Trigonal Nb2PtAl3 from first principles

Nb2PtAl3 was built from Ta2PtAl3 (R-3m; itself a constructed crystal) by replacing Ta by Nb.

Method
Structure relaxed by r2SCAN in our DFT code. Relaxed separately: the hybrid HSE06 (our DFT code), PBEsol (VASP) and the hybrid HSEsol+SOC (our DFT code).

Computing times, on virtual CPUs of a shared AMD EPYC server
Method | k-points | One run
r2SCAN (our DFT code) | 8×8×8 | 38 s on 1 CPU
r2SCAN (VASP) | 8×8×8 | not given
PBEsol (VASP) | 8×8×8 | not given
TASK (VASP) | 8×8×8 | not given
r2SCAN+SOC (our DFT code) | 8×8×8 | 2 min on 2 CPUs
HSE06 (our DFT code) | 7×7×7 | 39 s on 4 CPUs
HSEsol+SOC (our DFT code) | 7×7×7 | 2.2 min on 8 CPUs
PBEsol+DMFT (w2dynamics) | 10×10×10 | not given
One run is the wall time to compute the 6-atom cell from scratch, at fixed geometry with those k-points, plus any analysis of its bands, orbitals and charges, which differs between methods. DMFT's k-points and times are for primitive cells, which can have fewer atoms, and one run covers its bands and all the iterations of its loop.

HSE06 tends to make a metal's bands too wide and its moments too large, so a GGA is often nearer to measurement. HSEsol+SOC tends to make a metal's bands too wide and its moments too large, so a GGA is often nearer to measurement. HSEsol is HSE06's screened hybrid on PBEsol in place of PBE. The density of states is a broadened average over interpolated bands, and can be 20% or more from the value at the Fermi level itself.

Properties
Property | r2SCAN | HSE06 | PBEsol | HSEsol+SOC
Formation energy (eV/atom) | −0.745 | −0.778 | −0.660 | n/a
Volume per atom (Å³) | 15.65 | 15.54 | 15.44 | 15.26
Density of states at E_F (states/eV per atom) | 0.44 | 0.38 | 0.49 | 0.38
Highest phonon at Γ (cm⁻¹) | n/a | 537 | n/a | n/a

It has no band gap in r2SCAN, and the states at the Fermi level are mainly Nb d. It has none in HSE06 or HSEsol+SOC either. The machine-learned potential MACE-MPA-0 disagrees on the highest TO phonon at Γ, giving 375 cm⁻¹. RPA@r2SCAN in the program VASP has no result, as it didn't converge within the allowed steps. Dynamical mean-field theory (PBEsol+DMFT in w2dynamics; U = 3 eV and J = 0.48 eV on Nb d) describes the paramagnet at 600 K. Such results depend on U and J. The paramagnet is a Fermi liquid. It has a mass enhancement of 1.1 and no large unscreened d moment.

Stability
At 0 K, HSE06 finds no imaginary vibration at the zone centre.

Structure
The crystal is trigonal (R-3m). Its primitive cell in extended XYZ format, in Å:
6
Lattice="2.5895 1.4951 4.042 -2.5895 1.4951 4.042 0 -2.9901 4.042" pbc="T T T"
Al 0 -1.495 2.021
Al 1.295 0.748 2.021
Al -1.295 0.748 2.021
Nb 0 0 4.606
Nb 0 0 7.52
Pt 0 0 0